Relaxed structures from a DFT study of EtCOOH adsorbed on amorphous Al2O3 with 7.2 OH per nm²

They can include metastable forms and reference structures, such as a clean host or a free molecule. Learned potentials proposed many of the starting structures, and made any amorphous part.

A slab (Al36C3H20O63), relaxed in r2SCAN+rVV10 with the first 52 atoms held:
122
Lattice="10.3634 0 0 -0.0736 10.699 0 0 0 33" pbc="T T F"
H 0.559 4.656 5
H 9.607 0.713 5.199
H 5.632 10.403 5.731
O 0.467 5.129 5.829
O 9.748 10.666 5.761
H 9.216 6.821 6.071
O 5.081 10.394 6.52
H 5.85 3.325 6.611
H 1.074 0.032 6.696
O 8.667 6.339 6.703
O 9.895 2.857 6.856
O 7.309 9.059 6.923
O 7.394 1.112 7.008
O 5.21 2.731 7.013
O 2.407 3.369 7.13
Al 9.449 4.684 7.081
Al 1.776 5.05 7.104
O 2.843 6.349 7.106
Al 8.641 10.293 7.097
O 1.708 0.529 7.281
Al 1.059 2.227 7.485
Al 5.694 1.061 7.626
O 7.882 4.029 7.639
O 9.609 8.793 7.656
Al 5.698 9.097 7.78
Al 8.473 2.212 7.85
Al 8.071 7.673 7.858
O 3.776 9.044 8.201
Al 3.864 3.176 8.336
O 0.419 4.942 8.326
O 9.387 0.712 8.424
Al 3.141 7.388 8.432
O 4.031 1.361 8.509
O 6.329 7.542 8.528
Al 2.936 10.63 8.5
O 5.972 10.427 8.972
Al 6.879 4.149 9.114
O 0.801 2.328 9.245
O 5.134 4.168 9.174
Al 10.305 8.272 9.16
O 1.593 7.613 9.329
O 9.011 7.104 9.36
O 7.605 2.534 9.503
O 2.728 4.054 9.619
Al 0.226 0.58 9.739
O 4.096 6.629 9.674
Al 0.954 4.024 9.782
O 1.936 10.629 9.955
O 7.274 5.504 10.122
Al 5.875 6.843 10.183
O 9.971 9.604 10.252
Al 4.009 4.947 10.604
Al 5.899 10.11 10.643
Al 8.882 5.943 10.713
O 10.049 4.545 10.948
Al 8.023 1.809 11.08
Al 1.998 7.269 11.08
O 9.751 1.319 11.229
O 6.376 8.437 11.205
O 4.396 10.539 11.495
O 6.9 0.546 11.577
O 2.479 5.648 11.566
O 5.236 5.97 11.619
O 0.284 7.442 11.664
Al 2.562 10.391 11.682
O 4.513 3.556 11.757
Al 10.098 9.133 11.898
O 2.759 8.532 12.051
O 7.655 3.102 12.187
O 2.315 1.429 12.333
O 8.622 5.971 12.511
O 0.897 10.222 12.527
Al 0.426 1.202 12.718
Al 3.504 2.589 12.836
Al 6.025 3.348 12.754
Al 9.63 4.401 12.798
Al 7.073 8.463 12.891
Al 5.354 0.227 13.035
O 8.819 8.663 12.973
Al 2.271 5.354 13.309
Al 5.158 6.125 13.327
O 0.273 2.914 13.373
Al 9.96 7.028 13.429
O 5.09 1.91 13.5
O 0.553 5.5 13.527
H 1.229 3.267 13.655
O 2.606 3.727 13.799
O 6.618 9.974 13.784
O 6.024 4.686 13.902
O 3.511 6.554 13.873
O 6.489 7.139 13.875
Al 2.866 8.319 13.915
O 3.892 9.984 13.905
O 9.488 0.887 14.007
O 1.018 8.029 14.156
O 8.651 4.152 14.317
Al 7.584 5.608 14.407
Al 8.048 10.638 14.626
Al 9.137 2.526 14.781
O 8.945 6.808 14.945
H 3.909 10.022 14.878
H 0.93 8.171 15.107
O 7.587 1.582 15.268
H 8.66 7.663 15.326
H 6.724 1.916 15.517
O 3.018 8.567 15.695
O 8.435 9.457 15.844
O 7.152 5.376 16.244
H 3.315 7.821 16.216
O 9.849 2.783 16.378
H 0.422 2.983 16.444
H 9.065 9.716 16.519
H 6.371 7.872 16.892
H 9.131 3.988 16.998
C 7.832 5.517 17.276
O 8.814 4.758 17.628
H 5.402 6.78 17.887
C 6.283 7.423 17.881
C 7.531 6.632 18.233
H 8.421 7.273 18.223
H 6.128 8.223 18.604
H 7.493 6.209 19.241

A slab (Al36C3H20O63), relaxed in r2SCAN+rVV10 with the first 52 atoms held:
122
Lattice="10.3634 0 0 -0.0736 10.699 0 0 0 33" pbc="T T F"
H 0.559 4.656 5
H 9.607 0.713 5.199
H 5.632 10.403 5.731
O 0.467 5.129 5.829
O 9.748 10.666 5.761
H 9.216 6.821 6.071
O 5.081 10.394 6.52
H 5.85 3.325 6.611
H 1.074 0.032 6.696
O 8.667 6.339 6.703
O 9.895 2.857 6.856
O 7.309 9.059 6.923
O 7.394 1.112 7.008
O 5.21 2.731 7.013
O 2.407 3.369 7.13
Al 9.449 4.684 7.081
Al 1.776 5.05 7.104
O 2.843 6.349 7.106
Al 8.641 10.293 7.097
O 1.708 0.529 7.281
Al 1.059 2.227 7.485
Al 5.694 1.061 7.626
O 7.882 4.029 7.639
O 9.609 8.793 7.656
Al 5.698 9.097 7.78
Al 8.473 2.212 7.85
Al 8.071 7.673 7.858
O 3.776 9.044 8.201
Al 3.864 3.176 8.336
O 0.419 4.942 8.326
O 9.387 0.712 8.424
Al 3.141 7.388 8.432
O 4.031 1.361 8.509
O 6.329 7.542 8.528
Al 2.936 10.63 8.5
O 5.972 10.427 8.972
Al 6.879 4.149 9.114
O 0.801 2.328 9.245
O 5.134 4.168 9.174
Al 10.305 8.272 9.16
O 1.593 7.613 9.329
O 9.011 7.104 9.36
O 7.605 2.534 9.503
O 2.728 4.054 9.619
Al 0.226 0.58 9.739
O 4.096 6.629 9.674
Al 0.954 4.024 9.782
O 1.936 10.629 9.955
O 7.274 5.504 10.122
Al 5.875 6.843 10.183
O 9.971 9.604 10.252
Al 4.009 4.947 10.604
Al 5.899 10.111 10.643
Al 8.882 5.943 10.713
O 10.049 4.545 10.948
Al 8.023 1.809 11.08
Al 1.998 7.269 11.08
O 9.752 1.319 11.229
O 6.376 8.437 11.205
O 4.396 10.539 11.496
O 6.901 0.545 11.577
O 2.479 5.648 11.566
O 5.236 5.97 11.619
O 0.284 7.442 11.663
Al 2.562 10.391 11.682
O 4.513 3.556 11.757
Al 10.098 9.133 11.897
O 2.759 8.532 12.051
O 7.654 3.102 12.187
O 2.315 1.429 12.333
O 8.622 5.971 12.511
O 0.896 10.222 12.527
Al 0.426 1.202 12.718
Al 3.504 2.589 12.836
Al 6.025 3.348 12.754
Al 9.63 4.401 12.798
Al 7.073 8.463 12.891
Al 5.354 0.227 13.036
O 8.818 8.662 12.973
Al 2.271 5.355 13.309
Al 5.158 6.125 13.327
O 0.273 2.914 13.374
Al 9.96 7.028 13.428
O 5.089 1.91 13.5
O 0.553 5.5 13.527
H 1.229 3.267 13.655
O 2.606 3.727 13.799
O 6.618 9.974 13.785
O 6.024 4.686 13.902
O 3.511 6.554 13.873
O 6.488 7.139 13.875
Al 2.866 8.319 13.916
O 3.893 9.983 13.906
O 9.488 0.888 14.008
O 1.018 8.029 14.155
O 8.652 4.152 14.317
Al 7.584 5.607 14.407
Al 8.048 10.639 14.626
Al 9.137 2.526 14.782
O 8.944 6.808 14.944
H 3.911 10.02 14.879
H 0.93 8.171 15.107
O 7.587 1.582 15.268
H 8.659 7.665 15.324
H 6.726 1.917 15.523
O 3.017 8.566 15.696
O 8.439 9.458 15.844
O 7.155 5.371 16.244
H 3.308 7.819 16.218
O 9.848 2.784 16.38
H 0.421 2.98 16.447
H 9.079 9.717 16.509
H 6.347 7.856 16.87
H 9.133 3.991 17.002
C 7.843 5.527 17.27
O 8.822 4.767 17.627
H 5.417 6.78 17.918
C 6.291 7.431 17.872
C 7.557 6.662 18.208
H 8.437 7.312 18.15
H 6.148 8.248 18.578
H 7.555 6.266 19.227

A slab (Al36C3H20O63), relaxed in r2SCAN+rVV10 with the first 52 atoms held:
122
Lattice="10.3634 0 0 -0.0736 10.699 0 0 0 33" pbc="T T F"
H 0.559 4.656 5
H 9.607 0.713 5.199
H 5.632 10.403 5.731
O 0.467 5.129 5.829
O 9.748 10.666 5.761
H 9.216 6.821 6.071
O 5.081 10.394 6.52
H 5.85 3.325 6.611
H 1.074 0.032 6.696
O 8.667 6.339 6.703
O 9.895 2.857 6.856
O 7.309 9.059 6.923
O 7.394 1.112 7.008
O 5.21 2.731 7.013
O 2.407 3.369 7.13
Al 9.449 4.684 7.081
Al 1.776 5.05 7.104
O 2.843 6.349 7.106
Al 8.641 10.293 7.097
O 1.708 0.529 7.281
Al 1.059 2.227 7.485
Al 5.694 1.061 7.626
O 7.882 4.029 7.639
O 9.609 8.793 7.656
Al 5.698 9.097 7.78
Al 8.473 2.212 7.85
Al 8.071 7.673 7.858
O 3.776 9.044 8.201
Al 3.864 3.176 8.336
O 0.419 4.942 8.326
O 9.387 0.712 8.424
Al 3.141 7.388 8.432
O 4.031 1.361 8.509
O 6.329 7.542 8.528
Al 2.936 10.63 8.5
O 5.972 10.427 8.972
Al 6.879 4.149 9.114
O 0.801 2.328 9.245
O 5.134 4.168 9.174
Al 10.305 8.272 9.16
O 1.593 7.613 9.329
O 9.011 7.104 9.36
O 7.605 2.534 9.503
O 2.728 4.054 9.619
Al 0.226 0.58 9.739
O 4.096 6.629 9.674
Al 0.954 4.024 9.782
O 1.936 10.629 9.955
O 7.274 5.504 10.122
Al 5.875 6.843 10.183
O 9.971 9.604 10.252
Al 4.009 4.947 10.604
Al 5.895 10.123 10.646
Al 8.885 5.942 10.721
O 10.044 4.545 10.951
Al 8.034 1.816 11.08
Al 1.992 7.268 11.079
O 9.754 1.326 11.214
O 6.364 8.441 11.206
O 4.393 10.54 11.503
O 6.891 0.569 11.576
O 2.483 5.651 11.569
O 5.246 5.951 11.62
O 4.516 3.54 11.731
O 0.271 7.426 11.655
Al 2.556 10.396 11.685
Al 10.095 9.127 11.897
O 2.749 8.533 12.053
O 7.675 3.137 12.175
O 2.307 1.43 12.33
O 8.6 5.941 12.537
O 0.887 10.223 12.529
Al 0.404 1.201 12.716
Al 6.024 3.323 12.706
Al 3.499 2.589 12.827
Al 9.594 4.365 12.815
Al 7.067 8.468 12.887
Al 5.348 0.228 13.047
O 8.811 8.64 12.954
Al 2.258 5.349 13.309
Al 5.136 6.133 13.319
O 0.27 2.914 13.359
Al 9.963 7.02 13.427
O 5.092 1.918 13.487
O 0.538 5.484 13.522
H 1.196 3.259 13.657
O 2.645 3.741 13.801
O 6.487 7.119 13.849
O 6.616 9.972 13.783
O 9.415 0.904 13.934
O 5.981 4.652 13.915
O 3.501 6.558 13.875
Al 2.856 8.328 13.921
O 3.884 9.992 13.91
O 1.009 8.028 14.143
O 8.627 4.13 14.382
Al 7.628 5.66 14.39
Al 8.048 10.633 14.639
Al 9.168 2.499 14.864
O 8.96 6.815 14.94
H 3.895 10.044 14.883
H 0.87 8.264 15.068
H 5.74 4.001 15.258
O 7.616 1.54 15.354
H 8.696 7.655 15.372
O 3.015 8.589 15.689
O 8.493 9.426 15.808
H 6.865 1.83 15.875
O 7.062 5.554 16.234
O 10.078 2.488 16.329
O 5.798 3.716 16.252
H 3.14 7.827 16.253
H 0.436 3.107 16.438
H 9.017 9.71 16.559
C 6.536 4.611 16.847
H 8.772 3.683 18.167
C 6.742 4.446 18.315
H 8.666 5.435 18.353
H 6.268 3.518 18.635
C 8.23 4.487 18.667
H 6.216 5.274 18.8
H 8.357 4.382 19.744

A slab (Al36C3H20O63), relaxed in r2SCAN+rVV10 with the first 52 atoms held:
122
Lattice="10.3634 0 0 -0.0736 10.699 0 0 0 33" pbc="T T F"
H 0.559 4.656 5
H 9.607 0.713 5.199
H 5.632 10.403 5.731
O 0.467 5.129 5.829
O 9.748 10.666 5.761
H 9.216 6.821 6.071
O 5.081 10.394 6.52
H 5.85 3.325 6.611
H 1.074 0.032 6.696
O 8.667 6.339 6.703
O 9.895 2.857 6.856
O 7.309 9.059 6.923
O 7.394 1.112 7.008
O 5.21 2.731 7.013
O 2.407 3.369 7.13
Al 9.449 4.684 7.081
Al 1.776 5.05 7.104
O 2.843 6.349 7.106
Al 8.641 10.293 7.097
O 1.708 0.529 7.281
Al 1.059 2.227 7.485
Al 5.694 1.061 7.626
O 7.882 4.029 7.639
O 9.609 8.793 7.656
Al 5.698 9.097 7.78
Al 8.473 2.212 7.85
Al 8.071 7.673 7.858
O 3.776 9.044 8.201
Al 3.864 3.176 8.336
O 0.419 4.942 8.326
O 9.387 0.712 8.424
Al 3.141 7.388 8.432
O 4.031 1.361 8.509
O 6.329 7.542 8.528
Al 2.936 10.63 8.5
O 5.972 10.427 8.972
Al 6.879 4.149 9.114
O 0.801 2.328 9.245
O 5.134 4.168 9.174
Al 10.305 8.272 9.16
O 1.593 7.613 9.329
O 9.011 7.104 9.36
O 7.605 2.534 9.503
O 2.728 4.054 9.619
Al 0.226 0.58 9.739
O 4.096 6.629 9.674
Al 0.954 4.024 9.782
O 1.936 10.629 9.955
O 7.274 5.504 10.122
Al 5.875 6.843 10.183
O 9.971 9.604 10.252
Al 4.009 4.947 10.604
Al 5.895 10.122 10.646
Al 8.885 5.942 10.721
O 10.044 4.544 10.952
Al 8.033 1.816 11.08
Al 1.992 7.268 11.079
O 9.754 1.326 11.215
O 6.364 8.44 11.205
O 4.393 10.539 11.502
O 6.892 0.568 11.576
O 2.483 5.651 11.568
O 5.246 5.951 11.621
O 4.515 3.54 11.731
O 0.271 7.427 11.656
Al 2.555 10.396 11.686
Al 10.094 9.127 11.897
O 2.748 8.533 12.054
O 7.674 3.136 12.175
O 2.306 1.431 12.329
O 8.6 5.942 12.536
O 0.886 10.223 12.529
Al 0.404 1.201 12.718
Al 6.023 3.322 12.706
Al 3.497 2.589 12.826
Al 9.595 4.366 12.815
Al 7.066 8.465 12.887
Al 5.345 0.227 13.046
O 8.809 8.641 12.955
Al 2.258 5.35 13.308
Al 5.135 6.132 13.319
O 0.269 2.913 13.363
Al 9.962 7.021 13.427
O 5.09 1.918 13.486
O 0.537 5.485 13.523
H 1.196 3.259 13.66
O 2.645 3.742 13.8
O 6.611 9.968 13.78
O 9.416 0.903 13.936
O 5.98 4.651 13.916
O 3.5 6.558 13.875
O 6.486 7.117 13.852
Al 2.855 8.328 13.922
O 3.878 9.995 13.909
O 1.008 8.028 14.144
O 8.627 4.131 14.379
Al 7.627 5.658 14.392
Al 8.044 10.631 14.634
Al 9.158 2.498 14.863
O 8.958 6.815 14.939
H 3.886 10.05 14.881
H 0.87 8.261 15.071
O 7.601 1.541 15.335
H 5.74 4.001 15.254
H 8.693 7.653 15.375
O 3.015 8.591 15.689
O 8.487 9.43 15.809
H 6.856 1.831 15.863
O 5.792 3.713 16.247
O 7.074 5.54 16.244
O 10.046 2.489 16.342
H 3.141 7.831 16.255
H 0.387 3.123 16.468
H 9.013 9.715 16.558
C 6.534 4.6 16.851
H 8.253 2.872 18.087
C 6.721 4.405 18.317
H 6.619 2.234 18.354
C 7.316 3.027 18.626
H 7.364 5.207 18.675
H 5.742 4.505 18.795
H 7.513 2.946 19.694

A slab (Al36C3H20O63), relaxed in r2SCAN+rVV10 with the first 52 atoms held:
122
Lattice="10.3634 0 0 -0.0736 10.699 0 0 0 33" pbc="T T F"
H 0.559 4.656 5
H 9.607 0.713 5.199
H 5.632 10.403 5.731
O 0.467 5.129 5.829
O 9.748 10.666 5.761
H 9.216 6.821 6.071
O 5.081 10.394 6.52
H 5.85 3.325 6.611
H 1.074 0.032 6.696
O 8.667 6.339 6.703
O 9.895 2.857 6.856
O 7.309 9.059 6.923
O 7.394 1.112 7.008
O 5.21 2.731 7.013
O 2.407 3.369 7.13
Al 9.449 4.684 7.081
Al 1.776 5.05 7.104
O 2.843 6.349 7.106
Al 8.641 10.293 7.097
O 1.708 0.529 7.281
Al 1.059 2.227 7.485
Al 5.694 1.061 7.626
O 7.882 4.029 7.639
O 9.609 8.793 7.656
Al 5.698 9.097 7.78
Al 8.473 2.212 7.85
Al 8.071 7.673 7.858
O 3.776 9.044 8.201
Al 3.864 3.176 8.336
O 0.419 4.942 8.326
O 9.387 0.712 8.424
Al 3.141 7.388 8.432
O 4.031 1.361 8.509
O 6.329 7.542 8.528
Al 2.936 10.63 8.5
O 5.972 10.427 8.972
Al 6.879 4.149 9.114
O 0.801 2.328 9.245
O 5.134 4.168 9.174
Al 10.305 8.272 9.16
O 1.593 7.613 9.329
O 9.011 7.104 9.36
O 7.605 2.534 9.503
O 2.728 4.054 9.619
Al 0.226 0.58 9.739
O 4.096 6.629 9.674
Al 0.954 4.024 9.782
O 1.936 10.629 9.955
O 7.274 5.504 10.122
Al 5.875 6.843 10.183
O 9.971 9.604 10.252
Al 4.009 4.947 10.604
Al 5.888 10.117 10.639
Al 8.894 5.932 10.7
O 10.057 4.553 10.949
Al 8.018 1.815 11.085
Al 1.993 7.27 11.088
O 9.742 1.319 11.217
O 6.38 8.444 11.187
O 4.389 10.528 11.499
O 6.888 0.553 11.569
O 2.486 5.654 11.579
O 5.232 5.976 11.624
O 0.27 7.417 11.661
Al 2.553 10.399 11.682
O 4.516 3.566 11.753
Al 10.102 9.119 11.897
O 2.727 8.542 12.076
O 7.637 3.127 12.17
O 2.33 1.411 12.348
O 8.619 5.922 12.514
O 0.872 10.231 12.541
Al 0.396 1.213 12.725
Al 3.508 2.588 12.832
Al 6.014 3.337 12.758
Al 9.682 4.355 12.812
Al 7.073 8.494 12.866
Al 5.369 0.226 13.034
O 8.826 8.613 12.968
O 0.342 2.934 13.267
Al 2.279 5.351 13.322
Al 5.126 6.144 13.328
O 5.09 1.908 13.47
O 0.559 5.515 13.545
Al 9.965 7.035 13.464
H 1.247 3.249 13.635
O 2.682 3.752 13.82
O 6.494 7.139 13.805
O 6.649 9.981 13.763
O 6.044 4.711 13.907
O 3.491 6.585 13.895
O 3.977 9.893 13.934
O 9.411 0.956 13.965
Al 2.861 8.348 13.951
Al 7.64 5.623 14.087
O 0.979 8.062 14.186
O 8.644 4.12 14.34
Al 8.062 10.627 14.648
Al 9.057 2.497 14.929
O 8.858 6.722 14.942
H 4.199 10.059 14.874
H 0.707 8.553 14.972
O 7.556 1.484 15.392
H 8.588 7.571 15.35
O 8.605 9.38 15.738
H 6.695 1.587 15.824
O 2.996 8.559 15.757
H 5.054 3.335 15.941
O 4.901 0.561 16.18
O 10.109 2.545 16.285
H 2.8 7.792 16.297
H 2.913 9.884 16.503
H 2.72 2.673 16.609
H 0.007 3.399 16.626
H 8.802 9.627 16.643
C 3.85 0.921 16.712
O 2.828 0.122 16.899
C 4.776 3.26 16.993
C 3.593 2.327 17.175
H 4.527 4.263 17.341
H 5.644 2.917 17.561
H 3.26 2.277 18.215
